Relaxed structures: P4/nmm PrOI(001) on Fd-3m Ge(100)

1 cell of PrOI(001) on 1 of Ge(100), with [010] along [011]; the film is strained by −2.5% and −2.5% in the plane and +5.6% along its normal. The learned potential PET-MAD placed the film on the substrate, for up to three pairs of terminations. DFT then relaxed up to 6 Å on each side of the interface, with the rest of the substrate held and the rest of the film rigid, and the same atoms of each slab alone.

The interface (16 Ge, 2 H, 4 I, 4 O and 4 Pr atoms), relaxed in r2SCAN+rVV10:
30
Lattice="4.0008 0 0 0 4.0008 0 0 0 56" pbc="T T F"
H 1.194 2.016 7.486
H 2.812 2.007 7.491
Ge 0.005 2.009 8.431
Ge 0.003 0.008 9.808
Ge 2.004 0.005 11.217
Ge 2.001 2.005 12.638
Ge 0 2 14.055
Ge 0 0 15.469
Ge 2 0 16.884
Ge 2 2 18.298
Ge 0 2 19.713
Ge 0 0 21.127
Ge 2 0 22.542
Ge 2 2 23.956
Ge 0.006 2.003 25.388
Ge 3.98 0.003 26.824
Ge 1.983 0.007 28.266
Ge 2.507 2.008 29.602
I 0.745 0.019 32.308
Pr 2.741 2.021 34.218
O 2.742 0.021 35.448
O 0.741 2.021 35.449
Pr 0.741 0.021 36.674
I 2.742 2.021 38.607
I 0.741 0.02 42.035
Pr 2.741 2.021 43.97
O 2.741 0.021 45.231
O 0.74 2.022 45.228
Pr 0.736 0.02 46.483
I 2.738 2.023 48.451

The strained slab of P4/nmm PrOI(001) alone (4 I, 4 O and 4 Pr atoms), relaxed in r2SCAN+rVV10:
12
Lattice="4.0008 0 0 0 4.0008 0 0 0 30.24" pbc="T T F"
I 0.726 0.028 7.084
Pr 2.726 2.029 9.018
O 2.726 0.028 10.245
O 0.726 2.029 10.245
Pr 0.726 0.028 11.472
I 2.727 2.029 13.405
I 0.725 0.028 16.833
Pr 2.726 2.028 18.768
O 2.725 0.028 20.029
O 0.724 2.029 20.026
Pr 0.72 0.027 21.281
I 2.722 2.03 23.249
